Relaxed structures: Fd-3m MgAl2O4(111) on Pmc21 ScAlN2(100) [wurtzite (11-20)]

2 cells of MgAl2O4(111) on 2 of ScAlN2(100), with [1-10] along [010]; the film is strained by +3.8% and −0.1% in the plane and −0.7% along its normal. The learned potential PET-MAD placed the film on the substrate, for up to three pairs of terminations. DFT then relaxed up to 6 Å on each side of the interface, with the rest of the substrate held and the rest of the film rigid, and the same atoms of each slab alone.

The interface (56 Al, 16 Mg, 48 N, 64 O and 24 Sc atoms), relaxed in r2SCAN+rVV10:
208
Lattice="0 5.9155 0 -9.8678 0 0 0 0 50.4" pbc="T T F"
N -7.95 2.082 6.532
N -3.016 2.082 6.532
N -5.483 3.836 6.533
N -0.549 3.836 6.533
Al -9.702 2.229 6.841
Al -4.768 2.229 6.841
Al -7.235 3.689 6.841
Al -2.301 3.689 6.841
Sc -7.413 1.004 8.15
Sc -2.479 1.004 8.15
N -5.269 1.103 8.236
N -0.335 1.103 8.236
N -7.736 4.816 8.236
N -2.802 4.816 8.236
Sc -4.945 4.914 8.151
Sc -0.011 4.914 8.151
N -7.897 2.114 9.839
N -2.963 2.114 9.839
N -5.431 3.802 9.839
N -0.497 3.802 9.839
Al -9.78 2.025 9.891
Al -4.846 2.025 9.891
Al -7.314 3.891 9.89
Al -2.38 3.891 9.89
Sc -7.404 1.038 11.518
Sc -2.47 1.038 11.518
N -5.242 1.085 11.518
N -0.308 1.085 11.518
N -7.709 4.83 11.518
N -2.775 4.83 11.518
Sc -4.937 4.878 11.518
Sc -0.003 4.878 11.518
Al -9.776 2.013 13.179
Al -4.842 2.013 13.179
N -7.898 2.132 13.179
N -2.964 2.132 13.179
N -5.431 3.784 13.179
N -0.497 3.784 13.179
Al -7.309 3.903 13.179
Al -2.375 3.903 13.179
Sc -7.404 1.038 14.84
Sc -2.47 1.038 14.84
N -5.242 1.085 14.84
N -0.308 1.085 14.84
N -7.709 4.83 14.84
N -2.775 4.83 14.84
Sc -4.937 4.878 14.84
Sc -0.003 4.878 14.84
Al -9.776 2.013 16.501
Al -4.842 2.013 16.501
N -7.898 2.132 16.501
N -2.964 2.132 16.501
N -5.431 3.784 16.501
N -0.497 3.784 16.501
Al -7.309 3.903 16.501
Al -2.375 3.903 16.501
Sc -7.404 1.038 18.162
Sc -2.47 1.038 18.162
N -5.242 1.085 18.162
N -0.308 1.085 18.162
N -7.709 4.83 18.162
N -2.775 4.83 18.162
Sc -4.937 4.878 18.162
Sc -0.003 4.878 18.162
Al -9.776 2.013 19.822
Al -4.842 2.013 19.822
N -7.898 2.132 19.822
N -2.964 2.132 19.822
N -5.431 3.784 19.822
N -0.497 3.784 19.822
Al -7.309 3.903 19.822
Al -2.375 3.903 19.822
N -5.239 1.076 21.442
N -0.358 1.075 21.4
N -7.809 4.823 21.41
Sc -4.873 4.895 21.435
Sc -7.435 1.002 21.506
Sc -2.495 1.075 21.543
N -2.729 4.84 21.47
Sc -0.115 4.859 21.59
Al -9.783 1.95 23.033
Al -4.887 2.044 23.047
Al -7.357 3.852 22.966
N -5.464 3.817 23.063
N -7.938 2.094 23.191
Al -2.455 3.949 23.203
N -3.016 2.142 23.312
N -0.581 3.678 23.329
N -0.192 0.653 24.368
N -5.622 1.165 24.52
N -7.671 4.779 24.538
N -3.085 5.115 24.54
Sc -5.206 5.086 24.639
Sc -2.076 1.055 24.868
Sc -7.911 0.793 24.977
Sc -9.829 4.633 25.095
Mg -7.271 3.403 25.935
Al -4.871 1.758 25.997
Mg -3.03 4.681 26.476
O -8.769 0.268 26.908
O -1.5 1.815 26.906
O -4.013 3.077 26.867
O -8.873 3.504 26.904
O -1.224 4.819 26.925
O -4.002 0.5 26.963
O -6.299 1.961 27.033
O -6.214 4.76 26.995
Al -0.498 0.408 27.854
Al -0.529 3.342 27.918
Al -8.046 4.893 28.004
Al -5.522 0.324 28.11
Al -2.994 1.822 28.05
Al -5.513 3.336 28.135
O -4.686 1.842 28.998
O -9.804 1.877 29.018
O -2.128 3.159 29.04
O -9.632 4.842 28.964
O -7.033 0.185 29.122
O -2.107 0.56 29.079
O -7.057 3.561 29.133
O -4.798 4.795 29.106
Mg -7.955 1.873 29.637
Mg -2.926 4.819 29.723
Al -1.337 1.848 30.291
Al -6.308 4.81 30.35
Mg -9.592 4.816 30.906
Mg -4.658 1.855 30.955
O -5.534 0.2 31.518
O -0.598 0.554 31.519
O -2.808 1.858 31.531
O -0.6 3.158 31.518
O -5.532 3.512 31.519
O -7.742 4.816 31.531
O -7.899 1.857 31.636
O -2.966 4.815 31.636
Al -7.089 0.378 32.612
Al -2.157 0.378 32.611
Al -9.557 1.856 32.613
Al -7.091 3.336 32.611
Al -2.155 3.336 32.612
Al -4.623 4.813 32.613
O -1.347 1.856 33.589
O -6.281 4.814 33.589
O -3.714 0.202 33.706
O -8.645 0.554 33.707
O -6.439 1.856 33.693
O -8.648 3.16 33.706
O -3.711 3.512 33.707
O -1.506 4.814 33.693
Mg -4.595 1.857 34.317
Mg -9.529 4.815 34.317
Al -7.912 1.857 34.922
Al -2.978 4.815 34.922
Mg -1.362 1.857 35.528
Mg -6.296 4.815 35.528
O -2.245 0.2 36.139
O -7.177 0.554 36.14
O -7.179 3.158 36.139
O -2.243 3.512 36.14
O -9.386 1.858 36.152
O -4.452 4.816 36.152
O -4.61 1.857 36.256
O -9.544 4.815 36.256
Al -8.736 0.378 37.232
Al -3.8 0.378 37.233
Al -6.268 1.856 37.234
Al -8.734 3.336 37.233
Al -3.802 3.336 37.232
Al -1.334 4.813 37.234
O -7.925 1.856 38.21
O -2.991 4.814 38.21
O -0.425 0.202 38.327
O -5.356 0.554 38.328
O -3.15 1.856 38.314
O -5.359 3.16 38.327
O -0.422 3.512 38.328
O -8.084 4.814 38.314
Mg -1.3 1.857 38.967
Mg -6.232 4.814 39.022
Al -4.569 1.859 39.54
Al -9.549 4.814 39.542
Mg -7.954 1.855 40.14
Mg -2.907 4.817 40.17
O -8.715 0.181 40.706
O -3.885 0.532 40.709
O -3.886 3.187 40.706
O -8.716 3.527 40.706
O -1.07 4.814 40.748
O -6.113 1.86 40.828
O -1.282 1.854 40.869
O -6.197 4.818 41.082
Al -7.978 4.811 41.778
Al -0.462 0.392 41.94
Al -5.306 0.482 41.854
Al -5.301 3.24 41.855
Al -0.462 3.317 41.939
Al -2.825 1.854 42.009
O -9.537 1.855 42.739
O -2.032 0.473 42.849
O -4.544 1.858 42.811
O -2.03 3.235 42.848
O -9.455 4.813 42.807
O -4.606 4.808 43.141
O -6.874 0.273 43.186
O -6.884 3.452 43.175
Mg -7.866 1.86 43.405
Mg -2.711 4.811 43.468
Al -6.144 4.816 43.876

The strained slab of Fd-3m MgAl2O4(111) alone (32 Al, 16 Mg and 64 O atoms), relaxed in r2SCAN+rVV10:
112
Lattice="0 5.9155 0 -9.8678 0 0 0 0 32" pbc="T T F"
Al -4.757 1.853 7.12
Mg -8.199 1.852 7.483
Mg -3.008 4.811 7.472
O -4.042 0.447 7.674
O -4.046 3.262 7.669
O -6.304 1.85 7.781
O -8.88 0.268 8.057
O -1.467 1.852 8.101
O -8.88 3.436 8.057
O -6.369 4.811 8.102
O -1.365 4.81 8.187
Al -8.082 4.81 8.911
Al -0.57 0.351 8.99
Al -0.57 3.352 8.989
Al -5.601 0.262 9.056
Al -5.599 3.446 9.056
Al -2.888 1.851 9.187
O -4.678 1.854 9.793
O -9.61 4.81 10.057
O -4.78 4.812 10.07
O -7.003 0.222 10.205
O -2.171 0.563 10.226
O -9.821 1.852 10.165
O -2.171 3.141 10.224
O -7.002 3.485 10.205
Mg -7.984 1.853 10.765
Mg -2.946 4.809 10.793
Al -1.33 1.853 11.4
Al -6.329 4.811 11.394
Mg -4.66 1.853 11.915
Mg -9.592 4.811 11.967
O -5.534 0.197 12.597
O -0.599 0.551 12.598
O -2.808 1.854 12.611
O -0.601 3.155 12.597
O -5.533 3.509 12.598
O -7.742 4.812 12.611
O -7.9 1.853 12.715
O -2.966 4.811 12.715
Al -7.089 0.374 13.692
Al -2.158 0.375 13.691
Al -9.558 1.852 13.693
Al -7.092 3.332 13.691
Al -2.155 3.332 13.692
Al -4.624 4.81 13.693
O -1.347 1.853 14.669
O -6.281 4.81 14.669
O -3.714 0.199 14.785
O -8.646 0.551 14.787
O -6.44 1.853 14.773
O -8.648 3.156 14.785
O -3.712 3.509 14.787
O -1.506 4.811 14.773
Mg -4.595 1.853 15.397
Mg -9.529 4.811 15.397
Al -7.913 1.854 16.002
Al -2.979 4.812 16.002
Mg -1.363 1.853 16.607
Mg -6.297 4.811 16.607
O -2.245 0.197 17.218
O -7.177 0.551 17.219
O -9.387 1.854 17.231
O -7.179 3.155 17.218
O -2.243 3.509 17.219
O -4.453 4.812 17.231
O -4.611 1.853 17.336
O -9.544 4.811 17.336
Al -8.736 0.375 18.312
Al -3.8 0.374 18.313
Al -6.268 1.852 18.314
Al -8.734 3.332 18.313
Al -3.802 3.332 18.312
Al -1.335 4.81 18.314
O -7.926 1.853 19.29
O -2.992 4.81 19.29
O -0.425 0.199 19.406
O -5.356 0.551 19.408
O -3.151 1.853 19.393
O -5.359 3.156 19.406
O -0.422 3.509 19.408
O -8.084 4.811 19.393
Mg -1.301 1.853 20.047
Mg -6.232 4.811 20.101
Al -4.57 1.855 20.619
Al -9.549 4.811 20.622
Mg -7.955 1.851 21.219
Mg -2.907 4.814 21.25
O -8.715 0.178 21.786
O -3.886 0.529 21.789
O -3.887 3.183 21.785
O -8.716 3.524 21.786
O -1.07 4.81 21.828
O -6.114 1.856 21.908
O -1.282 1.851 21.948
O -6.197 4.815 22.162
Al -5.306 0.478 22.934
Al -5.301 3.236 22.935
Al -7.978 4.807 22.858
Al -0.463 0.388 23.02
Al -0.463 3.314 23.019
Al -2.826 1.851 23.089
O -9.537 1.851 23.818
O -2.033 0.47 23.928
O -4.544 1.855 23.89
O -2.031 3.231 23.928
O -9.455 4.809 23.887
O -4.606 4.805 24.221
O -6.875 0.269 24.266
O -6.884 3.449 24.255
Mg -7.866 1.857 24.484
Mg -2.711 4.807 24.548
Al -6.144 4.813 24.956

The interface (56 Al, 16 Mg, 48 N, 64 O and 24 Sc atoms), relaxed in r2SCAN+rVV10:
208
Lattice="0 5.9155 0 -9.8678 0 0 0 0 51.2" pbc="T T F"
Sc -7.434 1.011 6.709
Sc -2.5 1.011 6.709
Sc -4.967 4.91 6.71
Sc -0.033 4.91 6.71
N -5.326 0.983 6.844
N -0.392 0.983 6.844
N -7.79 4.938 6.844
N -2.856 4.938 6.844
N -7.916 2.125 8.346
N -2.982 2.125 8.346
N -5.446 3.794 8.347
N -0.512 3.794 8.347
Al -9.816 1.985 8.389
Al -4.882 1.985 8.389
Al -7.347 3.933 8.388
Al -2.413 3.933 8.388
Sc -7.414 1.039 10.049
Sc -2.48 1.039 10.049
N -5.247 1.086 10.075
N -0.313 1.086 10.075
N -7.714 4.832 10.076
N -2.78 4.832 10.076
Sc -4.944 4.878 10.051
Sc -0.01 4.878 10.051
Al -9.776 2.013 11.713
Al -4.842 2.013 11.713
N -7.898 2.132 11.713
N -2.964 2.132 11.713
N -5.431 3.784 11.713
N -0.497 3.784 11.713
Al -7.309 3.903 11.713
Al -2.375 3.903 11.713
Sc -7.404 1.038 13.374
Sc -2.47 1.038 13.374
N -5.242 1.085 13.374
N -0.308 1.085 13.374
N -7.709 4.83 13.374
N -2.775 4.83 13.374
Sc -4.937 4.878 13.374
Sc -0.003 4.878 13.374
Al -9.776 2.013 15.035
Al -4.842 2.013 15.035
N -7.898 2.132 15.035
N -2.964 2.132 15.035
N -5.431 3.784 15.035
N -0.497 3.784 15.035
Al -7.309 3.903 15.035
Al -2.375 3.903 15.035
Sc -7.404 1.038 16.696
Sc -2.47 1.038 16.696
N -5.242 1.085 16.696
N -0.308 1.085 16.696
N -7.709 4.83 16.696
N -2.775 4.83 16.696
Sc -4.937 4.878 16.696
Sc -0.003 4.878 16.696
Al -9.776 2.013 18.357
Al -4.842 2.013 18.357
N -7.898 2.132 18.357
N -2.964 2.132 18.357
N -5.431 3.784 18.357
N -0.497 3.784 18.357
Al -7.309 3.903 18.357
Al -2.375 3.903 18.357
Sc -7.404 1.038 20.017
Sc -2.47 1.038 20.017
N -5.242 1.085 20.017
N -0.308 1.085 20.017
N -7.709 4.83 20.017
N -2.775 4.83 20.017
Sc -4.937 4.878 20.017
Sc -0.003 4.878 20.017
Al -9.77 2.041 21.614
Al -7.283 3.926 21.632
Al -2.406 3.897 21.617
Al -4.817 2.006 21.703
N -2.946 2.103 21.692
N -7.888 2.153 21.723
N -5.42 3.756 21.68
N -0.495 3.831 21.727
N -7.586 5.069 23.12
N -0.426 1.1 23.195
N -2.985 4.787 23.196
Sc -9.633 5.036 23.269
Sc -2.641 0.928 23.375
Sc -7.224 1.154 23.444
N -5.109 1.043 23.505
Sc -5.202 4.77 23.484
Al -2.311 3.672 24.401
Al -9.763 2.221 24.501
N -0.547 3.895 24.862
N -2.826 2.109 25.017
N -8.135 1.961 25.195
N -5.427 3.604 25.164
Al -4.617 1.95 25.263
Al -7.018 3.243 25.9
Al -0.594 3.945 26.657
Mg -8.762 0.974 26.984
Mg -4.012 3.879 26.961
O -4.754 2.113 27.308
O -7.227 3.799 27.545
O -2.112 3.95 27.532
O -9.656 5.228 27.54
O -9.75 2.586 27.561
O -2.15 0.901 27.707
O -4.717 5.422 27.678
O -7.099 0.899 27.782
Al -3.837 0.865 28.494
Al -6.293 2.286 28.641
Al -6.263 5.408 28.597
Al -1.434 2.335 28.662
Al -8.762 3.871 28.732
Al -1.421 5.433 28.698
O -5.427 0.953 29.616
O -5.666 3.817 29.642
O -0.576 3.907 29.584
O -2.938 2.239 29.721
O -7.827 5.134 29.735
O -0.679 0.94 29.75
O -7.87 2.59 29.756
O -2.906 5.545 29.794
Mg -8.687 0.899 30.333
Mg -3.821 3.891 30.323
Al -7.074 3.863 30.945
Al -2.178 0.931 30.956
Mg -5.438 0.928 31.548
Mg -0.53 3.883 31.548
O -3.603 0.926 32.174
O -1.395 2.227 32.161
O -6.327 2.581 32.162
O -8.536 3.884 32.174
O -6.329 5.184 32.161
O -1.393 5.538 32.162
O -8.694 0.925 32.279
O -3.76 3.883 32.279
Al -0.484 0.924 33.256
Al -7.886 2.404 33.255
Al -2.95 2.404 33.255
Al -5.418 3.882 33.256
Al -7.884 5.362 33.255
Al -2.952 5.362 33.255
O -2.142 0.924 34.232
O -7.075 3.882 34.232
O -7.234 0.925 34.336
O -9.443 2.228 34.349
O -2.3 3.883 34.336
O -4.509 5.186 34.349
O -4.506 2.581 34.35
O -9.44 5.538 34.35
Mg -5.39 0.925 34.961
Mg -0.456 3.883 34.961
Al -8.707 0.926 35.566
Al -3.773 3.883 35.566
Mg -2.157 0.925 36.171
Mg -7.091 3.883 36.171
O -0.313 0.926 36.795
O -7.973 2.227 36.782
O -3.038 2.581 36.783
O -5.247 3.884 36.795
O -3.039 5.184 36.782
O -7.972 5.538 36.783
O -5.405 0.925 36.9
O -0.471 3.883 36.9
Al -7.063 0.924 37.877
Al -9.528 2.404 37.876
Al -4.597 2.404 37.875
Al -2.129 3.882 37.877
Al -9.531 5.362 37.875
Al -4.595 5.362 37.876
O -8.72 0.924 38.853
O -3.786 3.882 38.853
O -3.945 0.925 38.957
O -6.153 2.228 38.97
O -1.217 2.581 38.971
O -8.879 3.883 38.957
O -1.219 5.186 38.97
O -6.151 5.538 38.971
Mg -7.029 3.883 39.611
Mg -2.093 0.925 39.665
Al -5.41 0.925 40.186
Al -0.43 3.885 40.183
Mg -8.636 0.928 40.814
Mg -3.815 3.881 40.783
O -4.575 2.208 41.349
O -9.615 5.213 41.349
O -4.577 5.554 41.349
O -6.799 0.924 41.391
O -9.614 2.558 41.353
O -7.01 3.881 41.512
O -1.974 3.886 41.471
O -2.058 0.929 41.725
Al -3.839 0.921 42.421
Al -1.167 2.508 42.498
Al -1.162 5.266 42.499
Al -6.191 2.418 42.584
Al -6.191 5.343 42.583
Al -8.554 3.88 42.652
O -5.398 3.881 43.382
O -5.316 0.923 43.451
O -7.761 2.499 43.492
O -0.405 3.884 43.454
O -7.759 5.261 43.491
O -0.467 0.919 43.784
O -2.735 2.299 43.829
O -2.744 5.478 43.818
Mg -3.727 3.886 44.048
Mg -8.44 0.921 44.111
Al -2.005 0.927 44.519
